Relaxed crystal structures

DyLu2Co9 (R-3m), relaxed in PBEsol:
{"group": "R-3m", "cell": {"a": 4.863, "c": 23.728}, "sites": [["Dy", "3a", 0, 0, 0], ["Lu", "6c", 0, 0, 0.1405], ["Co", "3b", 0, 0, 0.5], ["Co", "6c", 0, 0, 0.335], ["Co", "18h", 0.1647, 0.8353, 0.2509]]}
